Relaxed structures: amorphous SiO2/HfO2 with an oxide layer of 50% Ga and 50% P

Each slab has the added oxide between SiO2 below and HfO2 above. Learned potentials melted, quenched and relaxed it. DFT then relaxed only its middle, for up to 12 steps.

A slab (Ga4Hf24O112P4Si24), relaxed in r2SCAN:
168
Lattice="10.5 0 0 0 10.5 0 0 0 30" pbc="T T F"
O 10.183 8.895 5.415
O 0.717 1.18 5.638
O 9.416 6.224 5.686
O 10.373 3.712 5.763
O 7.665 4.291 6.035
O 4.187 0.811 6.132
Si 0.645 10.102 6.11
O 5.076 3.48 6.178
Si 9.2 7.764 6.181
O 7.568 8.087 6.234
O 2.51 2.918 6.314
Si 9.216 4.729 6.339
O 2.205 9.547 6.265
Si 0.905 2.618 6.44
O 4.89 8.663 6.588
Si 3.995 2.358 6.706
O 5.842 6.102 6.745
Si 6.223 4.49 6.783
Si 3.746 9.859 6.806
Si 6.169 7.696 7.043
O 10.27 10.38 7.443
O 9.73 7.758 7.715
O 9.373 4.705 7.97
O 0.59 2.769 8.06
O 4.166 2.169 8.327
O 6.368 3.982 8.311
O 3.679 10.112 8.426
Si 9.988 9.17 8.457
O 6.127 0.39 8.608
O 6.428 7.874 8.667
Si 10.389 3.931 8.982
Si 4.596 0.791 9.089
O 0.977 9.071 9.077
O 8.571 9.499 9.134
Si 7.456 0.117 9.604
O 1.078 4.808 9.679
Si 6.019 4.411 9.809
O 8.127 1.565 9.945
O 5.482 5.883 9.926
Si 5.808 7.416 10.108
O 1.379 0.911 10.166
O 9.762 3.187 10.341
O 4.849 3.542 10.485
O 4.385 8.077 10.49
Si 1.282 9.83 10.482
O 7.433 4.241 10.573
O 4.463 0.976 10.672
Si 7.924 2.788 11.062
O 6.982 10.137 11.069
Ga 0.352 1.907 11.175
Si 1.367 4.758 11.27
O 10.409 9.559 11.275
O 6.743 7.68 11.446
O 2.523 9.465 11.43
Si 5.004 2.286 11.481
O 6.56 2.164 11.804
O 1.65 3.166 11.811
O 2.653 5.559 11.757
Si 3.759 8.566 11.917
O 0.024 5.169 12.056
Si 6.563 9.116 12.217
O 9.844 1.101 12.575
O 8.613 3.134 12.627
O 5.024 9.33 12.653
O 4.123 2.536 12.784
O 9.549 7.465 12.789
Ga 9.998 9.159 12.933
O 3.193 7.57 13.028
Si 2.633 2.93 13.232
Si 10.298 6.166 13.305
Si 2.79 5.967 13.393
P 9.032 1.998 13.559
O 7.566 9.402 13.556
O 2.032 1.628 13.909
O 2.543 4.338 13.957
O 1.246 6.408 13.989
O 7.75 1.284 14.079
O 4.441 5.808 14.088
O 9.121 5.457 14.275
O 0.101 9.752 14.494
O 9.909 2.324 14.746
O 6.777 6.342 14.816
Ga 0.757 0.966 14.943
P 7.333 10.399 14.858
P 5.219 6.364 15.275
O 5.932 10.476 15.265
P 8.296 6.211 15.351
O 8.882 7.595 15.505
O 4.827 7.825 15.529
O 8.4 10.194 15.926
O 5.021 5.544 16.519
O 1.62 8.22 16.471
Hf 10.241 8.868 16.488
O 1.144 0.304 16.551
O 8.312 5.387 16.594
Hf 3.44 8.799 16.668
O 9.719 7.462 18.079
O 3.584 10.232 18.083
O 3.755 7.591 18.154
O 10.007 9.897 18.245
O 2.68 2.238 18.281
O 6.622 1.786 18.429
O 10.057 1.898 18.422
O 6.641 9.833 18.448
Hf 1.38 0.761 18.527
O 6.648 4.609 18.455
O 6.668 7.058 18.459
Hf 4.966 5.777 18.624
Hf 8.376 5.781 18.643
O 10.471 4.975 18.708
O 2.83 5.118 18.72
Hf 8.317 0.558 18.751
Ga 5.177 0.475 18.91
Si 1.387 5.436 19.387
O 1.516 9.466 19.724
Hf 10.115 8.426 19.799
Hf 3.123 3.162 19.929
Hf 6.608 3.179 19.874
Hf 6.689 8.404 19.92
Hf 3.315 8.501 19.948
Hf 10.129 3.166 19.97
O 4.835 4.253 20.032
O 8.425 4.248 20.064
O 1.338 6.889 20.168
O 8.443 9.559 20.168
O 4.776 1.736 20.288
O 4.928 9.551 20.268
O 1.324 1.7 20.405
O 8.373 1.74 20.386
O 4.841 6.971 20.367
O 8.468 7.004 20.351
O 1.394 4.244 20.524
O 6.622 2.849 22.027
O 3.123 2.852 22.026
O 10.129 2.854 22.028
O 3.122 8.101 22.025
O 6.626 8.098 22.023
O 10.133 8.104 22.026
O 3.124 0.324 22.226
O 6.623 0.321 22.22
O 10.125 0.324 22.225
O 3.12 5.574 22.223
O 6.622 5.571 22.22
O 10.123 5.574 22.22
Hf 1.374 1.439 22.512
Hf 4.873 1.438 22.511
Hf 8.373 1.436 22.512
Hf 1.372 6.691 22.509
Hf 4.87 6.686 22.505
Hf 8.372 6.686 22.507
Hf 3.119 4.101 23.612
Hf 6.62 4.1 23.611
Hf 10.123 4.103 23.612
Hf 6.623 9.348 23.609
Hf 3.124 9.35 23.612
Hf 10.126 9.352 23.614
O 1.375 0 24.042
O 1.373 2.809 23.985
O 4.871 2.804 23.985
O 8.369 2.805 23.983
O 4.871 5.246 24.033
O 8.371 5.247 24.034
O 1.369 5.252 24.038
O 1.373 8.057 23.985
O 4.874 8.053 23.978
O 8.374 8.055 23.978
O 4.875 10.494 24.037
O 8.371 10.496 24.037

A slab (Ga4Hf24O112P4Si24), relaxed in r2SCAN:
168
Lattice="10.5 0 0 0 10.5 0 0 0 30" pbc="T T F"
O 1.71 0.561 5.465
O 2.025 3.406 5.592
O 9.518 6.581 5.845
O 8.828 3.955 5.904
O 2.77 6.049 5.855
O 10.242 9.147 5.939
O 4.935 7.755 5.968
O 2.35 8.626 5.973
Si 1.447 2 6.186
O 10.325 1.927 6.309
Si 1.227 9.735 6.308
O 7.623 1.511 6.413
Si 3.375 7.465 6.423
O 7.717 8.217 6.519
Si 2.111 4.739 6.569
Si 9.323 7.994 6.627
Si 8.882 2.516 6.681
Si 9.522 5.212 6.687
Si 6.15 8.318 6.939
O 5.924 9.937 7.032
O 0.576 4.932 7.067
Si 6.875 0.625 7.58
O 2.175 1.933 7.643
O 3.033 4.495 7.864
O 1.116 10.161 7.898
O 3.365 7.484 8.049
O 8.635 5.38 8.055
O 9.944 7.774 8.133
O 8.842 2.826 8.278
O 5.944 7.46 8.319
O 8.086 10.448 8.425
O 5.98 1.523 8.572
Si 1.67 0.915 8.795
Si 8.258 4.146 9.03
Si 4.543 7.228 9.138
O 6.67 3.954 9.253
O 0.203 1.359 9.366
Si 9.293 0.521 9.541
Si 3.413 4.438 9.472
Si 5.811 2.644 9.71
O 4.29 3.114 9.714
Si 9.512 8.064 9.658
O 4.308 5.766 9.776
O 2.77 0.617 9.908
O 7.955 7.805 10.141
O 9.815 9.592 10.088
O 4.396 8.395 10.217
O 9.016 4.468 10.382
O 10.42 7.158 10.635
O 8.617 1.427 10.708
O 2.301 4.285 10.686
O 6.166 2.008 11.169
O 7.205 10.012 11.431
Si 2.917 0.521 11.525
Si 7.497 8.438 11.574
Si 7.394 1.099 11.726
Si 4.64 8.685 11.778
O 0.236 3.184 11.866
Si 9.432 4.152 11.895
O 4.348 10.312 11.922
Si 1.821 3.425 12.01
O 2.635 2.008 12.115
O 6.055 7.961 12.143
O 1.808 9.947 12.06
Si 10.082 7.099 12.221
O 8.216 3.461 12.64
O 9.775 5.58 12.613
O 3.492 7.949 12.649
O 8.764 8.072 12.575
O 0.892 7.608 12.99
Si 2.095 8.654 13.004
O 7.666 1.092 13.349
O 1.92 4.203 13.462
Ga 8.203 2.814 14.323
O 10.395 9.565 14.438
O 2.313 9.284 14.521
Hf 8.526 10.218 14.765
O 10.15 3.97 14.872
P 1.216 4.417 14.889
O 6.961 9.117 14.92
O 1.276 5.823 15.32
O 9.132 1.545 15.41
P 1.092 9.594 15.4
O 7.498 3.952 15.517
O 1.743 3.307 15.813
O 1.188 0.417 16.148
Ga 8.864 4.922 16.116
O 8.545 6.767 16.128
O 5.371 6.876 16.136
Ga 6.915 7.884 16.23
O 1.009 8.508 16.492
Hf 0.076 2.37 16.727
O 8.975 9.456 16.692
O 4.935 4.572 16.841
Ga 9.871 7.779 16.918
O 4.885 1.969 17.033
O 3.472 9.531 17.213
P 5.099 6.045 17.39
O 9.893 4.263 17.552
P 4.953 3.255 17.773
O 6.748 8.796 17.87
O 9.275 1.551 18.104
O 3.831 6.454 18.138
Hf 1.89 10.253 18.249
O 1.292 1.775 18.267
O 6.351 6.169 18.289
Hf 5.003 10.072 18.267
O 10.175 6.948 18.506
O 6.236 3.463 18.599
Hf 8.381 10.191 18.57
O 3.743 3.525 18.697
O 6.661 0.733 18.779
O 10.414 9.855 19.009
O 3.487 0.547 19.174
Hf 10.038 4.976 19.548
O 1.972 8.707 19.645
O 4.936 8.644 19.73
Hf 10.289 1.943 19.924
Hf 6.744 7.383 19.947
O 8.775 3.484 20.016
O 0.955 3.644 19.996
Hf 3.347 7.251 19.994
O 8.371 8.701 19.974
Hf 3.048 2.257 20.079
Hf 6.948 2.29 20.056
Hf 10.471 8.111 20.121
O 8.522 0.929 20.529
O 8.538 6.199 20.49
O 1.344 6.376 20.489
O 1.47 0.996 20.625
O 5.018 1.819 20.596
O 5.06 6.279 20.614
O 3.246 2.267 22.176
O 6.746 2.274 22.182
O 10.24 2.271 22.171
O 3.255 7.515 22.172
O 6.761 7.522 22.176
O 10.245 7.517 22.167
O 3.251 4.988 22.372
O 6.75 4.995 22.379
O 10.25 4.989 22.368
O 3.253 10.24 22.364
O 6.751 10.244 22.371
O 10.248 10.243 22.361
Hf 1.499 0.855 22.65
Hf 5.001 0.858 22.662
Hf 8.499 0.863 22.656
Hf 1.5 6.101 22.654
Hf 5.001 6.106 22.661
Hf 8.503 6.11 22.658
Hf 3.247 3.517 23.764
Hf 6.748 3.524 23.768
Hf 10.247 3.518 23.76
Hf 3.253 8.769 23.755
Hf 6.756 8.772 23.76
Hf 10.251 8.771 23.75
O 1.492 2.221 24.125
O 4.994 2.224 24.138
O 8.499 2.229 24.134
O 1.501 7.474 24.12
O 5.006 7.475 24.131
O 8.511 7.478 24.133
O 1.498 4.665 24.188
O 4.995 4.668 24.192
O 8.5 4.672 24.189
O 1.502 9.915 24.175
O 5.001 9.915 24.184
O 8.504 9.922 24.182

A slab (Ga4Hf24O112P4Si24), relaxed in r2SCAN:
168
Lattice="10.5 0 0 0 10.5 0 0 0 30" pbc="T T F"
O 8.546 9.016 5.39
O 9.991 1.163 5.587
O 8.214 6.169 5.62
O 1.482 3.083 6.016
O 9.409 3.753 6.033
Si 9.007 10.452 6.142
O 6.736 4.058 6.216
Si 7.879 7.685 6.154
O 2.165 5.665 6.299
O 6.249 7.796 6.309
O 7.59 0.715 6.359
Si 10.462 2.546 6.376
Si 8.198 4.75 6.463
O 4.088 3.887 6.636
O 3.49 7.952 6.603
Si 2.477 4.132 6.784
O 5.176 10.099 6.825
Si 4.969 8.501 7.047
Si 2.273 7.023 7.197
O 0.841 7.789 7.246
Si 5.566 3.624 7.264
Si 6.334 0.602 7.377
O 9.816 9.944 7.467
O 5.664 2.043 7.577
O 8.616 7.689 7.591
O 10.492 2.224 7.959
Si 10.016 8.405 7.968
O 8.33 4.993 8.08
O 2.137 4.033 8.368
O 4.992 8.235 8.636
O 6.987 0.029 8.742
O 5.89 4.426 8.663
O 2.608 6.528 8.722
Si 7.31 4.896 9.344
Si 0.075 1.713 9.465
Si 2.148 5.208 9.533
O 10.29 8.258 9.524
O 1.275 0.618 9.559
O 9.191 0.982 9.697
Si 7.851 0.257 10.112
O 0.622 5.324 10.087
Si 4.395 8.628 10.08
O 2.776 8.923 10.139
O 7.649 6.201 10.205
O 7.335 3.577 10.347
O 0.175 2.844 10.62
O 5.002 10.038 10.64
Si 1.818 10.129 10.72
O 8.306 9.374 10.821
O 3.076 5.068 10.88
O 4.948 7.438 11.027
Si 9.768 8.682 10.985
O 4.937 2.141 11.196
O 7.214 1.152 11.292
Si 0.156 4.318 11.296
Si 6.534 2.616 11.393
O 2.777 0.577 11.633
Si 4.386 0.681 11.613
O 0.531 9.552 11.552
Si 8.381 6.189 11.676
O 9.209 4.811 11.855
O 9.459 7.376 11.873
Si 5.582 6.986 12.442
O 1.229 4.418 12.48
Si 2.766 5.032 12.522
O 7.085 6.411 12.623
O 6.555 3.3 12.834
O 4.619 5.743 12.868
O 4.777 0.224 13.181
O 5.657 8.431 13.243
O 2.267 6.478 13.311
O 3.434 3.721 13.374
O 3.227 8.747 13.539
Ga 5.238 4.143 13.677
P 4.64 9.371 13.91
P 2.318 7.634 14.327
O 0.971 8.312 14.441
O 0.863 2.518 14.553
Ga 2.605 2.974 14.98
O 5.694 6.859 15.27
O 10.136 0.49 15.355
O 5.685 4.316 15.416
O 4.757 9.483 15.382
O 3.489 1.515 15.536
P 0.067 1.914 15.717
O 2.937 7.297 15.66
O 2.75 4.531 15.855
Ga 0.25 9.325 15.865
O 9.322 2.794 15.984
P 6.222 5.643 15.983
O 7.747 5.502 16.079
O 9.423 8.293 16.433
Ga 3.13 0.462 16.907
O 0.969 1.95 16.969
O 6.827 8.569 17.042
O 0.238 5.52 17.111
Hf 4.939 8.137 17.122
O 1.641 9.683 17.053
Hf 9.145 4.425 17.153
Hf 2.175 5.579 17.318
O 5.615 5.87 17.416
Si 8.342 8.629 17.577
O 4.363 9.934 17.897
O 3.167 7.134 18.269
O 8.762 10.016 18.285
O 2.475 4.073 18.643
O 7.755 4.568 18.63
O 2.718 1.014 18.694
O 8.361 7.365 18.694
O 9.94 3.31 18.774
Hf 1.222 2.395 19.064
Hf 1.471 9.743 19.116
Hf 6.618 6.204 19.225
O 5.445 7.867 19.235
O 0.225 0.671 19.695
O 0.547 8.183 19.703
O 6.432 0.191 19.774
Hf 4.563 0.446 19.868
O 4.781 2.375 19.962
Hf 8.401 0.318 20.087
O 5.022 5.504 20.186
Hf 3.742 7.261 20.238
Hf 8.86 4.079 20.338
Hf 3.681 3.951 20.363
O 10.243 5.503 20.385
Hf 9.489 7.303 20.451
O 3.03 9.29 20.454
O 8.105 2.244 20.807
O 2.183 2.552 20.819
O 2.598 5.758 20.86
O 7.745 5.829 20.863
O 8.246 9.053 20.902
O 3.853 0.473 22.467
O 9.105 0.475 22.476
O 3.852 3.977 22.469
O 9.102 3.978 22.476
O 3.854 7.475 22.467
O 9.105 7.474 22.475
O 1.325 0.48 22.667
O 6.577 0.482 22.667
O 1.324 3.979 22.664
O 6.576 3.981 22.667
O 1.326 7.479 22.666
O 6.578 7.481 22.669
Hf 2.439 2.231 22.952
Hf 7.691 2.231 22.959
Hf 2.441 5.729 22.952
Hf 7.692 5.73 22.961
Hf 2.442 9.229 22.952
Hf 7.693 9.231 22.96
Hf 5.104 0.479 24.052
Hf 10.357 0.479 24.059
Hf 5.105 3.979 24.053
Hf 10.357 3.979 24.058
Hf 5.105 7.479 24.054
Hf 10.357 7.479 24.058
O 3.81 2.228 24.422
O 9.061 2.231 24.432
O 3.812 5.731 24.424
O 9.062 5.731 24.434
O 3.811 9.227 24.425
O 9.063 9.227 24.433
O 1.003 2.231 24.48
O 6.251 2.23 24.48
O 1.005 5.729 24.479
O 6.252 5.729 24.481
O 1.004 9.231 24.479
O 6.251 9.232 24.48

A slab (Ga4Hf24O112P4Si24), relaxed in r2SCAN:
168
Lattice="10.5 0 0 0 10.5 0 0 0 30" pbc="T T F"
O 1.194 2.421 5.435
O 9.444 0.815 5.795
O 1.853 4.984 5.818
O 3.773 2.955 5.86
O 1.628 7.661 5.913
O 3.962 6.274 6.139
O 5.391 8.342 6.069
O 7.312 9.922 6.094
O 5.031 0.62 6.209
Si 2.246 3.444 6.153
O 1.341 10.381 6.214
Si 0.433 1.247 6.257
O 9.752 8.802 6.383
Si 2.404 6.354 6.508
O 6.418 5.698 6.64
Si 8.786 10.09 6.646
Si 0.856 8.887 6.651
Si 5.823 9.786 6.683
Si 4.861 2.137 6.767
O 6.269 3.005 6.779
Si 5.295 6.881 6.783
Si 6.443 4.4 7.632
O 0.125 1.775 7.76
O 2.088 3.343 7.752
O 2.34 6.485 8.137
O 1.108 8.76 8.249
O 4.353 1.982 8.318
O 5.719 9.681 8.311
O 8.699 10.322 8.262
O 5.27 7.155 8.384
O 5.158 4.375 8.628
Si 0.986 2.712 8.74
O 7.704 4.504 8.663
Si 1.553 7.498 9.15
Si 5.941 8.342 9.24
Si 4.28 3.263 9.393
O 0.121 3.906 9.387
O 0.169 6.698 9.493
O 7.5 7.765 9.479
O 7.27 1.255 9.721
Si 8.629 0.378 9.755
O 1.769 1.811 9.845
O 3.141 4.266 10.028
O 9.953 1.089 10.339
Si 0.003 5.276 10.271
Si 7.616 4.678 10.364
O 2.58 7.184 10.392
O 5.069 2.619 10.658
O 8.998 5.347 10.846
O 5.836 8.773 10.81
Si 0.957 0.901 10.944
Si 6.546 2.032 10.936
Si 2.728 5.598 10.912
O 8.461 9.728 10.88
Si 7.504 8.466 10.957
O 6.356 5.478 11.118
O 7.554 3.268 11.162
O 1.634 9.955 11.307
O 1.201 5.234 11.381
O 3.851 5.733 12.053
O 6.445 1.012 12.179
O 3.86 0.221 12.352
Si 5.388 5.475 12.448
O 7.771 7.797 12.382
O 1.222 1.412 12.471
Si 2.269 0.123 12.821
Si 5.312 0.243 13.004
O 5.4 4.204 13.46
O 5.775 6.653 13.534
O 5.827 9.299 13.502
Si 6.714 7.96 13.599
O 2.164 9.419 13.949
O 2.662 1.45 14.327
O 5.179 1.152 14.393
O 7.559 7.955 14.972
P 3.864 1.41 15.181
Hf 5.235 4.256 15.411
O 7.201 3.333 15.504
Ga 2.78 8.949 15.552
O 4.176 2.671 16
O 3.594 5.578 16.009
O 6.908 10.166 15.994
O 9.74 2.896 16.148
O 3.756 0.199 16.188
P 7.834 8.918 16.205
O 4.468 8.316 16.285
O 9.255 9.149 16.431
P 8.196 3.165 16.634
O 1.732 7.968 16.682
O 0.987 4.564 16.775
O 5.982 5.364 16.913
Ga 5.348 9.842 16.883
O 1.529 2.049 16.975
Ga 2.004 6.107 16.971
P 0.498 3.175 17.076
Ga 4.674 6.699 17.17
O 7.041 8.163 17.347
O 7.878 1.939 17.479
O 8.331 4.426 17.459
O 3.116 6.685 18.419
O 0.108 2.972 18.577
O 0.47 6.789 18.694
O 2.881 10.083 18.679
O 5.516 10.342 18.656
O 5.588 3.123 18.8
Hf 6.79 4.915 18.813
O 0.379 10.073 18.805
Hf 1.611 1.142 18.901
O 5.557 6.755 18.939
Hf 1.713 8.361 18.935
O 7.975 10.102 19.103
Hf 7.06 1.475 19.307
O 8.081 6.348 19.436
Hf 7.116 8.249 19.396
O 7.9 3.49 19.819
O 3.194 1.582 20.109
O 3.168 4.737 20.307
Hf 9.865 6.684 20.317
Hf 4.28 10.139 20.272
Hf 9.697 3.073 20.446
Hf 4.398 3.205 20.407
Hf 4.135 6.462 20.376
O 3.206 8.313 20.423
Hf 9.566 10.096 20.377
O 8.543 1.345 20.703
O 0.557 1.406 20.713
O 8.606 8.347 20.741
O 5.674 1.34 20.848
O 5.713 4.945 20.799
O 0.588 8.388 20.787
O 5.733 8.596 20.823
O 0.093 4.859 20.857
O 4.553 3.146 22.492
O 9.803 3.148 22.491
O 4.552 6.649 22.491
O 9.802 6.65 22.489
O 4.552 10.147 22.49
O 9.802 10.15 22.489
O 1.831 3.141 22.687
O 7.08 3.142 22.688
O 1.83 6.639 22.686
O 7.081 6.64 22.689
O 1.83 10.141 22.686
O 7.08 10.141 22.686
Hf 0.717 1.391 22.975
Hf 5.967 1.39 22.974
Hf 0.718 4.891 22.975
Hf 5.968 4.892 22.976
Hf 0.718 8.391 22.973
Hf 5.968 8.391 22.975
Hf 3.303 3.14 24.077
Hf 8.554 3.141 24.076
Hf 3.303 6.64 24.076
Hf 8.554 6.641 24.075
Hf 3.304 10.139 24.075
Hf 8.554 10.141 24.075
O 4.599 1.392 24.447
O 9.849 1.396 24.448
O 4.598 4.895 24.448
O 9.849 4.896 24.445
O 4.599 8.395 24.448
O 9.849 8.396 24.445
O 2.158 1.39 24.501
O 7.408 1.391 24.499
O 2.158 4.889 24.501
O 7.408 4.891 24.503
O 2.158 8.389 24.499
O 7.409 8.391 24.5

A slab (Ga4Hf24O112P4Si24), relaxed in r2SCAN:
168
Lattice="10.5 0 0 0 10.5 0 0 0 30" pbc="T T F"
O 4.05 3.231 5.498
O 6.595 4.036 5.571
O 1.349 4.02 5.751
O 7.47 6.649 5.762
O 6.12 1.372 5.908
O 5.039 7.69 5.917
O 3.249 5.728 5.981
Si 5.555 2.891 6.083
O 6.96 9.418 6.118
Si 2.902 4.169 6.231
O 9.084 4.483 6.17
Si 7.578 5.099 6.335
Si 6.583 7.89 6.398
O 8.576 0.774 6.59
Si 0.034 3.964 6.735
Si 3.808 7.034 6.745
Si 7.029 0.372 6.844
O 2.605 8.134 6.855
O 0.008 2.388 7.123
O 0.534 10.145 7.087
Si 9.966 0.881 7.4
O 5.448 2.96 7.69
Si 1.488 8.949 7.741
O 2.979 3.756 7.822
O 0.316 5.029 7.927
O 6.995 5.216 7.871
O 6.71 7.757 8.022
O 4.504 6.445 8.119
O 0.514 7.755 8.297
O 6.599 0.377 8.469
Si 4.164 3.02 8.646
Si 6.077 6.374 8.589
O 2.411 9.719 8.827
O 9.461 0.794 8.929
Si 0.559 6.25 8.938
O 3.743 1.508 9.055
Si 7.937 0.496 9.55
Si 2.527 0.644 9.727
O 1.201 1.598 9.874
O 4.62 3.913 9.983
O 6.142 6.108 10.141
O 7.312 1.824 10.168
O 0.482 5.848 10.408
O 8.417 9.845 10.624
Si 5.633 4.779 10.942
O 9.426 2.973 11.009
O 2.913 0.268 11.201
Si 0.327 2.113 11.213
Si 7.87 2.66 11.425
O 6.95 4.001 11.441
O 0.378 8.698 11.62
Si 9.615 9.741 11.811
O 10.317 0.722 11.934
O 1.255 3.252 11.911
Ga 0.763 4.981 12.19
O 4.976 5.486 12.265
O 7.701 1.736 12.696
O 1.666 6.457 12.655
O 2.946 8.73 12.662
Si 3.365 10.331 12.682
Si 1.441 8.052 12.776
O 4.812 0.498 12.86
O 8.769 9.134 13.061
O 6.742 7.387 13.184
O 9.866 4.843 13.462
Si 5.675 6.236 13.509
Ga 6.386 0.939 13.663
O 2.379 0.43 13.823
Si 7.537 8.612 13.971
O 0.749 8.445 14.171
O 6.6 9.804 14.362
O 6.279 5.066 14.548
O 4.635 6.651 14.772
P 9.878 4.697 14.988
O 6.849 2.093 15.096
Si 2.641 0.546 15.405
O 8.509 3.992 15.411
O 8.069 7.998 15.422
O 0.514 3.831 15.492
Ga 10.462 7.813 15.611
O 9.376 1.676 15.716
O 2.69 2.137 15.742
P 5.235 5.468 15.672
O 9.885 6.05 15.686
P 8.101 2.476 15.85
O 4.209 4.409 15.901
O 3.849 10.102 15.919
O 1.282 0.24 16.291
O 1.486 7.718 16.777
Hf 0.636 2.288 16.876
O 5.937 5.986 16.911
Si 8.143 8.727 16.93
O 9.741 9.068 16.874
Ga 3.768 2.964 17.039
O 6.98 9.804 17.1
O 5.077 1.62 17.337
O 7.739 2.544 17.328
Hf 5.03 10.035 17.539
O 2.168 2.881 18.061
O 1.856 5.48 18.058
P 1.354 6.879 18.091
Hf 1.159 9.735 18.096
O 10.188 3.635 18.34
O 7.995 7.735 18.268
O 0.008 0.905 18.367
O 2.994 0.03 18.534
O 4.699 3.825 18.491
O 10.432 7.111 18.564
O 5.077 8.096 18.675
Hf 6.348 2.37 18.8
Hf 6.617 6.342 18.831
O 2.208 7.833 18.994
O 7.139 4.377 19.099
O 5.605 0.349 19.375
Hf 1.415 3.979 19.656
O 0.21 9.468 19.947
Hf 9.059 4.101 19.967
Hf 3.905 0.831 20.234
Hf 9.669 0.821 20.239
O 8.07 2.143 20.231
Hf 3.84 7.603 20.172
Hf 9.312 7.869 20.166
Hf 4.558 4.276 20.399
O 0.093 5.292 20.355
O 5.365 6.146 20.368
O 8.081 6.215 20.49
O 0.124 2.543 20.588
O 5.403 2.491 20.638
O 2.856 2.669 20.637
O 2.881 5.648 20.589
O 8.251 9.477 20.657
O 3.24 9.449 20.806
O 4.013 0.69 22.331
O 9.262 0.691 22.325
O 4.011 4.186 22.332
O 9.26 4.187 22.327
O 4.008 7.684 22.326
O 9.258 7.686 22.32
O 1.483 0.689 22.526
O 6.73 0.685 22.522
O 1.48 4.187 22.526
O 6.729 4.184 22.525
O 1.477 7.687 22.515
O 6.728 7.686 22.515
Hf 2.597 2.439 22.816
Hf 7.846 2.436 22.809
Hf 2.594 5.939 22.81
Hf 7.844 5.936 22.804
Hf 2.594 9.436 22.807
Hf 7.844 9.435 22.802
Hf 0.008 0.686 23.913
Hf 5.259 0.683 23.916
Hf 0.005 4.187 23.915
Hf 5.258 4.185 23.917
Hf 0.005 7.686 23.907
Hf 5.257 7.684 23.91
O 1.151 2.437 24.34
O 3.96 2.439 24.296
O 6.403 2.433 24.336
O 9.209 2.439 24.287
O 1.15 5.939 24.334
O 3.958 5.939 24.287
O 6.402 5.937 24.331
O 9.207 5.942 24.283
O 1.152 9.434 24.332
O 3.96 9.435 24.282
O 6.404 9.432 24.332
O 9.209 9.437 24.277
